Crystal record: CaB2Te4 (Cccm)

CaB2Te4 was modelled from CaB2S4 (Cccm; itself a constructed crystal) by replacing S by Te.

The geometry is from r2SCAN (500 eV cutoff) under symmetry constraints. Values from the hybrid HSE06, PBEsol and the hybrid HISS+SOC follow a separate relaxation.

Computing times, on virtual CPUs of a shared Intel Xeon server
Method | k-points | One run
r2SCAN | 5×5×2 | 2.6 min on 2 CPUs
PBEsol | 5×5×2 | 2.1 min on 1 CPU
r2SCAN+rVV10 | 5×5×2 | 2.6 min on 1 CPU
HSE06 | 4×4×2 | 3.9 min on 2 CPUs
HISS+SOC | 4×4×2 | 6.9 min on 16 CPUs
One run is the wall time to compute the 14-atom cell from scratch, at fixed geometry with those k-points, plus any analysis of its bands, orbitals and charges, which differs between methods. Semilocal runs correct the energies, forces and stresses of HSE06 and HISS+SOC for a coarse k-mesh, and a single run's time leaves them out.

HISS is a doubly range-separated hybrid on PBE, with exact exchange only at middle range. The HSE06 k-mesh is coarse, which can put its gap about 0.05 eV off.

Property | Method and value
Band gap (eV) | r2SCAN gives 0.29, HSE06 gives 0.73, PBEsol gives 0.00, HISS+SOC gives 0.91
Formation energy (eV/atom) | r2SCAN gives −0.320, HSE06 gives −0.312, PBEsol gives −0.220
Volume per atom (Å³) | r2SCAN gives 26.99, HSE06 gives 26.81, PBEsol gives 25.63, HISS+SOC gives 26.79
Bulk modulus (GPa) | PBEsol gives 35
Harmonic-mean electron mass (m_e) | HSE06 gives 0.360, HISS+SOC gives 0.356
Shear modulus (GPa) | PBEsol gives 22
Debye temperature from elasticity (K) | PBEsol gives 229
Highest TO phonon at Γ (cm⁻¹) | PBEsol gives 637

The r2SCAN gap is so narrow that the bands may be crossed or inverted.

At 0 K, PBEsol finds no imaginary vibration at the zone centre.

The crystal is orthorhombic (Cccm). Its primitive cell in extended XYZ format, in Å:
14
Lattice="3.0364 -5.5656 0 3.0364 5.5656 0 0 0 11.1789" pbc="T T T"
B 3.041 -2.715 0
B 3.032 2.715 0
B 3.041 2.715 5.589
B 3.032 -2.715 5.589
Te 1.518 2.783 1.713
Te 1.518 2.783 9.466
Te 1.518 -2.783 3.877
Te 1.518 -2.783 7.302
Te 1.457 -1.078 0
Te 4.616 1.078 0
Te 1.457 1.078 5.589
Te 4.616 -1.078 5.589
Ca 0 0 2.795
Ca 0 0 8.384

Ca has 8 Te at 3.33 to 3.35 Å; B has 4 Te at 2.28 to 2.30 Å.